Relaxed structures from a DFT study of these cases:
- (2,4-dimethylpentadienyl)(ethylcyclopentadienyl)ruthenium adsorbed on a full inhibitor layer of 3-hexyne (bound by hexyne → C6H9* + ½ H2; 2.8 per nm²) on bare TiN(100)
- the reaction Ru(EtCp)(dmpd) → Ru(dmpd)* + EtCp* (Ru(EtCp)(dmpd) = (2,4-dimethylpentadienyl)(ethylcyclopentadienyl)ruthenium) at a full inhibitor layer of 3-hexyne (bound by hexyne → C6H9* + ½ H2; 2.8 per nm²) on bare TiN(100)
- the reaction Ru(EtCp)(dmpd) → Ru(EtCp)* + dmpd* (Ru(EtCp)(dmpd) = (2,4-dimethylpentadienyl)(ethylcyclopentadienyl)ruthenium) at a full inhibitor layer of 3-hexyne (bound by hexyne → C6H9* + ½ H2; 2.8 per nm²) on bare TiN(100)
- (2,4-dimethylpentadienyl)(ethylcyclopentadienyl)ruthenium adsorbed on a full inhibitor layer of 3-hexyne (bound by hexyne → C6H9* + ½ H2; 2.8 per nm²), less one molecule per cell, on bare TiN(100)

They can include metastable forms and reference structures, such as a clean host or a free molecule. Learned potentials proposed many of the starting structures, and made any amorphous part.

A slab (C44H65N80RuTi80), relaxed in r2SCAN+rVV10 with the first 80 atoms held:
270
Lattice="13.3585 0 0 0 13.3585 0 0 0 30" pbc="T T F"
N 0 0 6
N 6.679 0 6
Ti 4.676 0.668 6
Ti 11.355 0.668 6
N 2.672 1.336 6
N 9.351 1.336 6
Ti 0.668 2.004 6
Ti 7.347 2.004 6
N 5.343 2.672 6
N 12.023 2.672 6
Ti 3.34 3.34 6
Ti 10.019 3.34 6
N 1.336 4.008 6
N 8.015 4.008 6
Ti 6.011 4.676 6
Ti 12.691 4.676 6
N 4.008 5.343 6
N 10.687 5.343 6
Ti 2.004 6.011 6
Ti 8.683 6.011 6
N 0 6.679 6
N 6.679 6.679 6
Ti 4.676 7.347 6
Ti 11.355 7.347 6
N 2.672 8.015 6
N 9.351 8.015 6
Ti 0.668 8.683 6
Ti 7.347 8.683 6
N 5.343 9.351 6
N 12.023 9.351 6
Ti 3.34 10.019 6
Ti 10.019 10.019 6
N 1.336 10.687 6
N 8.015 10.687 6
Ti 6.011 11.355 6
Ti 12.691 11.355 6
N 4.008 12.023 6
N 10.687 12.023 6
Ti 2.004 12.691 6
Ti 8.683 12.691 6
Ti 0 0 8.112
Ti 6.679 0 8.112
N 4.676 0.668 8.112
N 11.355 0.668 8.112
Ti 2.672 1.336 8.112
Ti 9.351 1.336 8.112
N 0.668 2.004 8.112
N 7.347 2.004 8.112
Ti 5.343 2.672 8.112
Ti 12.023 2.672 8.112
N 3.34 3.34 8.112
N 10.019 3.34 8.112
Ti 1.336 4.008 8.112
Ti 8.015 4.008 8.112
N 6.011 4.676 8.112
N 12.691 4.676 8.112
Ti 4.008 5.343 8.112
Ti 10.687 5.343 8.112
N 2.004 6.011 8.112
N 8.683 6.011 8.112
Ti 0 6.679 8.112
Ti 6.679 6.679 8.112
N 4.676 7.347 8.112
N 11.355 7.347 8.112
Ti 2.672 8.015 8.112
Ti 9.351 8.015 8.112
N 0.668 8.683 8.112
N 7.347 8.683 8.112
Ti 5.343 9.351 8.112
Ti 12.023 9.351 8.112
N 3.34 10.019 8.112
N 10.019 10.019 8.112
Ti 1.336 10.687 8.112
Ti 8.015 10.687 8.112
N 6.011 11.355 8.112
N 12.691 11.355 8.112
Ti 4.008 12.023 8.112
Ti 10.687 12.023 8.112
N 2.004 12.691 8.112
N 8.683 12.691 8.112
N 13.351 0.002 10.239
Ti 4.703 0.658 10.217
Ti 11.333 0.691 10.243
N 2.675 1.334 10.233
Ti 0.648 2.006 10.218
Ti 7.369 1.982 10.223
N 5.351 2.676 10.236
Ti 10.048 3.341 10.24
Ti 3.347 3.361 10.215
N 1.334 4.016 10.239
N 8.016 4.008 10.241
Ti 5.989 4.709 10.22
Ti 12.665 4.667 10.219
N 4.004 5.353 10.249
Ti 2.033 6.028 10.246
Ti 8.69 6.017 10.246
N 0.006 6.681 10.24
Ti 11.35 7.323 10.236
N 9.344 8.015 10.249
Ti 0.689 8.709 10.211
Ti 7.316 8.674 10.247
N 12.016 9.348 10.238
Ti 3.35 9.997 10.246
Ti 9.988 10.023 10.23
N 1.347 10.689 10.24
Ti 6.036 11.347 10.246
Ti 12.71 11.352 10.224
N 4.014 12.016 10.245
N 10.684 12.026 10.246
Ti 1.996 12.665 10.216
Ti 8.657 12.696 10.234
N 6.677 13.356 10.244
N 9.353 1.335 10.255
N 12.026 2.668 10.252
N 10.682 5.34 10.257
N 6.679 6.68 10.263
Ti 4.677 7.355 10.262
N 2.673 8.016 10.262
N 5.341 9.353 10.263
N 8.014 10.679 10.25
Ti 2.675 1.337 12.208
Ti 5.345 2.671 12.22
Ti 1.338 4.007 12.223
Ti 8.018 4.018 12.221
Ti 13.351 6.683 12.236
Ti 9.357 8.001 12.249
Ti 12.02 9.358 12.219
Ti 4.011 12.023 12.235
Ti 10.69 12.027 12.233
Ti 0.001 13.357 12.228
N 0.693 1.995 12.336
N 7.34 2.035 12.306
N 9.997 3.321 12.327
N 6.023 4.65 12.303
N 12.715 4.695 12.299
N 0.631 8.687 12.276
N 7.357 8.658 12.328
N 3.361 10.028 12.327
N 10.03 10.015 12.344
Ti 8.009 10.679 12.348
N 6.006 11.383 12.323
N 2.01 12.707 12.348
N 8.692 12.673 12.329
Ti 6.671 0.012 12.397
N 4.662 0.677 12.354
N 11.362 0.662 12.379
Ti 9.329 1.325 12.371
Ti 12.045 2.674 12.37
N 3.333 3.322 12.354
Ti 3.995 5.327 12.392
Ti 10.707 5.316 12.407
N 1.993 6.006 12.362
N 8.684 6.001 12.379
Ti 6.64 6.66 12.39
N 4.66 7.373 12.367
N 11.358 7.351 12.395
Ti 2.647 8.037 12.368
Ti 1.33 10.709 12.381
N 12.681 11.359 12.38
Ti 5.344 9.364 12.479
C 6.676 0.261 14.64
C 4.091 5.179 14.65
C 1.542 10.702 14.622
C 12.488 2.845 14.7
C 10.759 4.821 14.709
H 0.946 6.254 14.672
H 13.273 7.712 14.713
C 5.66 9.616 14.708
C 7.847 0.712 14.837
C 9.146 1.119 14.825
C 11.625 3.741 14.788
H 9.72 4.499 14.76
C 5.166 5.821 14.828
C 6.409 6.381 14.813
C 2.027 8.137 14.766
H 8.952 8.421 14.846
C 1.834 9.482 14.814
C 6.857 10.073 14.79
C 8.15 10.426 14.827
H 10.196 9.695 14.921
H 1.662 12.795 14.877
H 11.208 0.544 15.049
H 9.331 2.182 14.994
H 7.541 4.538 14.958
H 6.472 7.452 15.012
H 3.009 7.736 15.009
H 8.373 11.48 14.985
H 10.103 12.529 14.977
H 4.629 0.521 15.096
H 13.194 0.887 15.089
H 2.078 4.595 15.052
C 0.84 7.26 15.091
H 1.04 2.127 15.211
H 8.499 6.02 15.154
C 9.193 9.416 15.249
H 10.713 6.939 15.264
C 10.226 0.193 15.353
C 7.544 5.554 15.378
H 5.25 12.282 15.424
C 13.349 1.91 15.45
H 3.296 3.436 15.498
C 3.073 4.512 15.507
C 1.344 11.921 15.457
C 5.496 13.348 15.512
C 11.066 5.979 15.648
H 0.263 12.05 15.611
H 12.141 6.062 15.797
H 3.895 9.864 15.882
H 4.602 8.281 15.975
C 4.853 9.347 15.956
H 0.691 7.135 16.171
H 13.008 9.767 16.154
H 9.225 9.304 16.338
H 10.209 0.124 16.447
H 7.472 5.438 16.466
H 10.608 5.829 16.633
H 3.143 11.809 16.654
C 2.065 11.905 16.8
C 3.031 5.022 16.945
C 5.694 0.372 16.975
C 13.129 1.967 16.96
H 2.811 6.091 16.969
C 12.294 9.79 16.965
H 5.906 1.44 17.066
H 12.098 1.705 17.206
H 13.314 2.977 17.331
C 5.551 9.712 17.26
H 5.813 10.773 17.285
H 1.883 12.833 17.35
H 3.998 4.873 17.429
H 11.905 7.623 17.37
H 6.479 9.144 17.376
H 1.715 11.076 17.415
H 12.044 11.975 17.353
H 6.539 13.186 17.401
H 0.439 1.278 17.482
H 2.269 4.5 17.528
H 4.805 0.145 17.568
C 11.722 8.654 17.62
C 11.787 10.954 17.6
H 8.795 12.106 17.773
H 1.819 8.4 17.994
H 4.909 9.497 18.118
C 10.892 10.562 18.649
C 10.857 9.13 18.652
H 8.128 10.755 18.683
H 0.636 6.481 18.754
C 8.671 11.698 18.779
C 1.581 8.978 18.886
H 2.339 9.711 19.129
Ru 12.923 9.755 19.083
H 10.249 8.52 19.306
H 8.052 12.389 19.354
C 10.029 11.477 19.452
H 10.539 12.437 19.58
C 0.654 6.787 19.801
C 0.882 8.271 19.908
H 1.741 11.248 19.916
C 0.683 11.28 20.137
H 0.283 12.293 20.151
H 1.475 6.244 20.281
H 13.078 6.477 20.271
H 9.879 11.063 20.453
C 0.259 8.974 20.985
C 0.079 10.389 21.077
H 13.026 8.373 21.672
H 11.971 11.809 21.738
C 12.461 10.904 22.099
H 11.695 10.167 22.346
H 12.988 11.166 23.022

A slab (C44H65N80RuTi80), relaxed in r2SCAN+rVV10 with the first 80 atoms held:
270
Lattice="13.3585 0 0 0 13.3585 0 0 0 30" pbc="T T F"
N 0 0 6
N 6.679 0 6
Ti 4.676 0.668 6
Ti 11.355 0.668 6
N 2.672 1.336 6
N 9.351 1.336 6
Ti 0.668 2.004 6
Ti 7.347 2.004 6
N 5.343 2.672 6
N 12.023 2.672 6
Ti 3.34 3.34 6
Ti 10.019 3.34 6
N 1.336 4.008 6
N 8.015 4.008 6
Ti 6.011 4.676 6
Ti 12.691 4.676 6
N 4.008 5.343 6
N 10.687 5.343 6
Ti 2.004 6.011 6
Ti 8.683 6.011 6
N 0 6.679 6
N 6.679 6.679 6
Ti 4.676 7.347 6
Ti 11.355 7.347 6
N 2.672 8.015 6
N 9.351 8.015 6
Ti 0.668 8.683 6
Ti 7.347 8.683 6
N 5.343 9.351 6
N 12.023 9.351 6
Ti 3.34 10.019 6
Ti 10.019 10.019 6
N 1.336 10.687 6
N 8.015 10.687 6
Ti 6.011 11.355 6
Ti 12.691 11.355 6
N 4.008 12.023 6
N 10.687 12.023 6
Ti 2.004 12.691 6
Ti 8.683 12.691 6
Ti 0 0 8.112
Ti 6.679 0 8.112
N 4.676 0.668 8.112
N 11.355 0.668 8.112
Ti 2.672 1.336 8.112
Ti 9.351 1.336 8.112
N 0.668 2.004 8.112
N 7.347 2.004 8.112
Ti 5.343 2.672 8.112
Ti 12.023 2.672 8.112
N 3.34 3.34 8.112
N 10.019 3.34 8.112
Ti 1.336 4.008 8.112
Ti 8.015 4.008 8.112
N 6.011 4.676 8.112
N 12.691 4.676 8.112
Ti 4.008 5.343 8.112
Ti 10.687 5.343 8.112
N 2.004 6.011 8.112
N 8.683 6.011 8.112
Ti 0 6.679 8.112
Ti 6.679 6.679 8.112
N 4.676 7.347 8.112
N 11.355 7.347 8.112
Ti 2.672 8.015 8.112
Ti 9.351 8.015 8.112
N 0.668 8.683 8.112
N 7.347 8.683 8.112
Ti 5.343 9.351 8.112
Ti 12.023 9.351 8.112
N 3.34 10.019 8.112
N 10.019 10.019 8.112
Ti 1.336 10.687 8.112
Ti 8.015 10.687 8.112
N 6.011 11.355 8.112
N 12.691 11.355 8.112
Ti 4.008 12.023 8.112
Ti 10.687 12.023 8.112
N 2.004 12.691 8.112
N 8.683 12.691 8.112
N 13.351 0.001 10.24
Ti 4.703 0.657 10.22
Ti 11.335 0.693 10.243
N 2.675 1.333 10.234
Ti 0.648 2.005 10.218
Ti 7.369 1.982 10.224
N 5.352 2.675 10.236
Ti 10.049 3.343 10.241
Ti 3.348 3.359 10.215
N 1.335 4.014 10.237
N 8.017 4.009 10.241
Ti 5.99 4.709 10.22
Ti 12.665 4.666 10.216
N 4.005 5.351 10.248
Ti 2.035 6.026 10.243
Ti 8.69 6.018 10.247
N 0.007 6.68 10.237
Ti 11.35 7.324 10.237
N 9.343 8.015 10.248
Ti 0.689 8.708 10.208
Ti 7.315 8.674 10.248
N 12.016 9.348 10.237
Ti 3.348 9.998 10.249
Ti 9.988 10.022 10.231
N 1.345 10.688 10.241
Ti 6.035 11.349 10.247
Ti 12.711 11.352 10.222
N 4.014 12.016 10.247
N 10.684 12.027 10.245
Ti 1.997 12.663 10.218
Ti 8.657 12.696 10.234
N 6.678 13.356 10.245
N 9.354 1.336 10.254
N 12.027 2.668 10.254
N 10.681 5.341 10.256
N 6.679 6.68 10.263
Ti 4.677 7.355 10.261
N 2.673 8.016 10.26
N 5.339 9.354 10.264
N 8.013 10.679 10.25
Ti 2.674 1.336 12.21
Ti 5.346 2.67 12.22
Ti 1.339 4.005 12.22
Ti 8.019 4.018 12.221
Ti 13.35 6.68 12.232
Ti 12.021 9.357 12.217
Ti 4.009 12.025 12.239
Ti 10.688 12.026 12.231
Ti 0.001 13.356 12.229
N 0.694 1.994 12.337
N 7.343 2.037 12.304
N 10 3.324 12.332
N 6.025 4.65 12.302
N 12.716 4.697 12.293
Ti 9.357 8.002 12.251
N 0.632 8.681 12.265
N 7.354 8.659 12.329
N 3.355 10.03 12.34
N 10.031 10.016 12.346
Ti 8.009 10.677 12.347
N 6.007 11.386 12.322
N 8.695 12.673 12.329
Ti 6.678 0.014 12.401
N 4.663 0.676 12.361
N 11.365 0.662 12.38
Ti 9.339 1.328 12.365
Ti 12.049 2.681 12.377
N 3.333 3.32 12.352
Ti 3.997 5.322 12.393
Ti 10.707 5.319 12.404
N 1.996 6.001 12.353
N 8.683 6.003 12.379
Ti 6.637 6.664 12.389
N 4.659 7.373 12.369
N 11.358 7.352 12.395
Ti 2.648 8.03 12.364
Ti 1.333 10.7 12.386
N 12.68 11.358 12.371
N 2.005 12.702 12.359
Ti 5.338 9.37 12.477
C 6.741 0.289 14.637
C 4.118 5.145 14.645
H 13.314 7.479 14.6
C 1.376 10.576 14.633
C 12.502 2.897 14.697
C 10.761 4.862 14.724
H 1.081 6.095 14.697
C 2.031 8.049 14.748
C 5.634 9.658 14.708
C 7.916 0.731 14.835
C 9.215 1.125 14.833
C 11.635 3.791 14.797
H 9.723 4.534 14.766
C 5.174 5.817 14.829
C 6.404 6.402 14.821
H 8.848 8.346 14.785
C 1.759 9.379 14.803
C 6.841 10.085 14.792
C 8.148 10.385 14.822
H 10.154 9.556 14.886
H 2.647 13.018 14.881
H 9.42 2.187 14.978
H 7.548 4.571 14.985
H 6.447 7.475 15.018
H 3.026 7.699 15.013
H 8.425 11.426 14.976
H 10.152 12.53 14.956
H 11.273 0.532 15.065
H 4.725 0.64 15.133
H 13.268 0.965 15.124
H 2.141 4.453 15.068
H 8.502 6.059 15.149
C 0.888 7.109 15.051
H 0.239 12.31 15.074
H 10.762 6.999 15.223
C 9.143 9.314 15.214
H 1.064 2.245 15.252
C 10.284 0.185 15.354
C 7.551 5.592 15.389
H 5.267 12.371 15.434
C 5.569 0.063 15.53
C 0.019 1.997 15.476
H 3.424 3.375 15.527
C 3.141 4.437 15.518
C 1.039 11.716 15.537
C 11.05 6.036 15.652
C 2.246 12.607 15.811
H 12.113 6.086 15.88
C 4.809 9.414 15.948
H 3.856 9.942 15.855
H 4.543 8.352 15.976
H 0.677 7.04 16.126
H 12.716 9.171 16.055
H 9.178 9.165 16.3
H 3.042 12.038 16.295
H 10.253 0.097 16.447
H 1.979 0.08 16.468
H 7.488 5.495 16.479
H 0.65 11.344 16.491
H 10.52 5.929 16.604
H 11.62 11.513 16.745
C 3.078 4.97 16.946
H 2.815 6.03 16.947
C 12.135 9.352 16.947
C 5.803 0.419 16.993
C 13.129 2.066 16.98
H 6.061 1.476 17.094
H 12.107 1.762 17.214
H 13.262 3.09 17.337
C 5.5 9.78 17.255
C 11.57 10.599 17.319
H 5.776 10.838 17.276
H 4.051 4.872 17.431
H 6.42 9.202 17.38
H 6.628 13.194 17.403
H 0.458 1.417 17.527
H 2.338 4.429 17.541
H 2.014 8.923 17.54
H 4.912 0.224 17.595
H 8.656 11.7 17.631
H 12.138 7.37 17.99
C 11.846 8.409 17.979
H 4.85 9.579 18.11
H 2.382 10.552 18.235
C 1.801 9.644 18.327
C 10.92 10.449 18.59
C 8.655 11.498 18.706
Ru 13.082 10.042 18.816
H 1.48 7.056 18.897
H 8.169 10.532 18.856
H 1.599 12.079 18.858
C 11.096 9.085 18.99
H 10.539 12.469 19.125
H 8.048 12.263 19.195
H 13.351 12.844 19.198
C 10.08 11.484 19.262
C 0.615 11.955 19.292
C 1.487 9.081 19.6
C 1.616 7.6 19.833
H 10.702 8.641 19.893
H 2.619 7.362 20.201
H 10.056 11.295 20.339
C 0.409 11.209 20.493
H 0.89 7.232 20.56
C 0.906 9.877 20.635
H 12.15 12.439 21.18
H 0.609 9.349 21.537
C 12.888 11.749 21.588
H 12.366 10.956 22.126
H 0.132 12.309 22.31

A slab (C30H45N80Ti80), relaxed in r2SCAN+rVV10 with the first 80 atoms held:
235
Lattice="13.3585 0 0 0 13.3585 0 0 0 25" pbc="T T F"
N 0 0 6
N 6.679 0 6
Ti 4.676 0.668 6
Ti 11.355 0.668 6
N 2.672 1.336 6
N 9.351 1.336 6
Ti 0.668 2.004 6
Ti 7.347 2.004 6
N 5.343 2.672 6
N 12.023 2.672 6
Ti 3.34 3.34 6
Ti 10.019 3.34 6
N 1.336 4.008 6
N 8.015 4.008 6
Ti 6.011 4.676 6
Ti 12.691 4.676 6
N 4.008 5.343 6
N 10.687 5.343 6
Ti 2.004 6.011 6
Ti 8.683 6.011 6
N 0 6.679 6
N 6.679 6.679 6
Ti 4.676 7.347 6
Ti 11.355 7.347 6
N 2.672 8.015 6
N 9.351 8.015 6
Ti 0.668 8.683 6
Ti 7.347 8.683 6
N 5.343 9.351 6
N 12.023 9.351 6
Ti 3.34 10.019 6
Ti 10.019 10.019 6
N 1.336 10.687 6
N 8.015 10.687 6
Ti 6.011 11.355 6
Ti 12.691 11.355 6
N 4.008 12.023 6
N 10.687 12.023 6
Ti 2.004 12.691 6
Ti 8.683 12.691 6
Ti 0 0 8.112
Ti 6.679 0 8.112
N 4.676 0.668 8.112
N 11.355 0.668 8.112
Ti 2.672 1.336 8.112
Ti 9.351 1.336 8.112
N 0.668 2.004 8.112
N 7.347 2.004 8.112
Ti 5.343 2.672 8.112
Ti 12.023 2.672 8.112
N 3.34 3.34 8.112
N 10.019 3.34 8.112
Ti 1.336 4.008 8.112
Ti 8.015 4.008 8.112
N 6.011 4.676 8.112
N 12.691 4.676 8.112
Ti 4.008 5.343 8.112
Ti 10.687 5.343 8.112
N 2.004 6.011 8.112
N 8.683 6.011 8.112
Ti 0 6.679 8.112
Ti 6.679 6.679 8.112
N 4.676 7.347 8.112
N 11.355 7.347 8.112
Ti 2.672 8.015 8.112
Ti 9.351 8.015 8.112
N 0.668 8.683 8.112
N 7.347 8.683 8.112
Ti 5.343 9.351 8.112
Ti 12.023 9.351 8.112
N 3.34 10.019 8.112
N 10.019 10.019 8.112
Ti 1.336 10.687 8.112
Ti 8.015 10.687 8.112
N 6.011 11.355 8.112
N 12.691 11.355 8.112
Ti 4.008 12.023 8.112
Ti 10.687 12.023 8.112
N 2.004 12.691 8.112
N 8.683 12.691 8.112
N 13.351 0.002 10.24
Ti 4.702 0.657 10.219
Ti 11.335 0.693 10.242
N 2.674 1.333 10.234
Ti 0.648 2.006 10.217
Ti 7.368 1.982 10.225
N 5.351 2.675 10.236
Ti 10.049 3.342 10.241
Ti 3.348 3.359 10.215
N 1.335 4.015 10.237
N 8.017 4.008 10.241
Ti 5.991 4.709 10.219
Ti 12.665 4.666 10.216
N 4.004 5.352 10.248
Ti 2.032 6.026 10.243
Ti 8.688 6.017 10.245
N 0.006 6.68 10.236
Ti 11.352 7.323 10.236
N 9.344 8.015 10.248
Ti 0.688 8.71 10.209
Ti 7.315 8.675 10.247
N 12.016 9.348 10.237
Ti 9.989 10.024 10.231
N 1.345 10.688 10.242
Ti 6.034 11.349 10.247
Ti 12.712 11.352 10.222
N 4.014 12.016 10.248
N 10.684 12.027 10.244
Ti 1.997 12.662 10.219
Ti 8.656 12.695 10.233
N 6.677 13.357 10.245
N 9.353 1.336 10.253
N 12.027 2.668 10.253
N 10.681 5.341 10.257
N 6.679 6.68 10.262
Ti 4.678 7.355 10.261
N 2.673 8.016 10.262
N 5.338 9.355 10.264
Ti 3.345 10.001 10.253
N 8.013 10.679 10.251
Ti 0 0 12.228
Ti 2.674 1.337 12.21
Ti 5.345 2.67 12.22
Ti 1.339 4.005 12.221
Ti 8.018 4.018 12.222
Ti 13.349 6.679 12.234
Ti 9.357 8.002 12.247
Ti 12.022 9.357 12.217
Ti 4.008 12.024 12.241
Ti 10.688 12.027 12.231
N 0.694 1.995 12.335
N 7.342 2.036 12.305
N 10 3.324 12.334
N 6.024 4.65 12.301
N 12.715 4.697 12.293
N 0.632 8.681 12.263
N 7.357 8.658 12.329
N 3.352 10.032 12.349
N 10.031 10.015 12.348
Ti 8.012 10.679 12.349
N 6.008 11.386 12.323
N 8.694 12.673 12.323
Ti 6.675 0.015 12.4
N 4.663 0.676 12.36
N 11.365 0.664 12.375
Ti 9.339 1.328 12.361
Ti 12.049 2.682 12.38
N 3.333 3.32 12.352
Ti 3.997 5.324 12.39
Ti 10.707 5.318 12.401
N 1.996 6.003 12.351
N 8.683 6.003 12.377
Ti 6.638 6.662 12.39
N 4.659 7.373 12.367
N 11.358 7.353 12.394
Ti 2.644 8.032 12.353
Ti 1.331 10.707 12.405
N 12.678 11.361 12.369
N 2.005 12.703 12.367
Ti 5.343 9.366 12.47
C 6.737 0.274 14.635
C 4.096 5.152 14.643
H 0.897 6.111 14.565
C 1.317 10.527 14.632
C 12.49 2.898 14.683
C 10.752 4.864 14.745
H 13.212 7.558 14.721
C 5.653 9.63 14.694
C 7.918 0.703 14.831
C 9.222 1.078 14.826
C 11.629 3.8 14.803
H 9.716 4.53 14.756
C 5.159 5.812 14.824
C 6.396 6.387 14.808
C 1.957 8.003 14.804
C 1.711 9.328 14.82
C 6.854 10.068 14.798
C 8.148 10.421 14.836
H 10.178 12.484 14.835
H 8.962 8.419 14.852
H 10.195 9.699 14.933
H 9.445 2.135 14.988
H 7.533 4.549 14.963
H 6.446 7.456 15.017
H 2.947 7.619 15.038
H 8.372 11.475 14.992
H 2.467 12.999 14.986
H 11.277 0.488 15.065
H 13.255 0.962 15.121
H 2.093 4.542 15.057
H 8.488 6.036 15.137
C 0.784 7.085 15.053
H 4.73 0.611 15.192
H 10.793 7.004 15.217
H 0.104 12.175 15.206
C 10.287 0.111 15.307
H 1.039 2.251 15.288
C 9.194 9.412 15.261
H 3.326 3.38 15.449
C 7.536 5.568 15.373
H 5.268 12.326 15.396
C 5.58 0.009 15.539
C 13.348 1.993 15.481
C 3.096 4.454 15.495
C 0.942 11.596 15.615
C 11.012 6.04 15.682
H 3.836 9.894 15.772
H 4.532 8.309 15.91
C 4.789 9.373 15.9
C 2.115 12.529 15.908
H 12.051 6.055 15.999
H 0.648 6.876 16.12
H 9.217 9.291 16.35
H 2.95 11.974 16.339
H 10.236 13.298 16.388
H 7.472 5.463 16.463
H 10.4 5.96 16.585
H 0.584 11.154 16.552
H 1.83 13.315 16.61
C 3.069 4.918 16.948
C 5.852 0.287 17.013
C 13.055 2.058 16.978
H 2.834 5.983 17.007
H 6.127 1.334 17.16
H 12.026 1.757 17.179
C 5.428 9.741 17.234
H 13.18 3.079 17.341
H 5.69 10.801 17.264
H 4.046 4.767 17.411
H 6.347 9.171 17.394
H 6.68 13.031 17.372
H 0.364 1.406 17.545
H 2.323 4.367 17.525
H 4.973 0.072 17.625
H 4.75 9.533 18.064
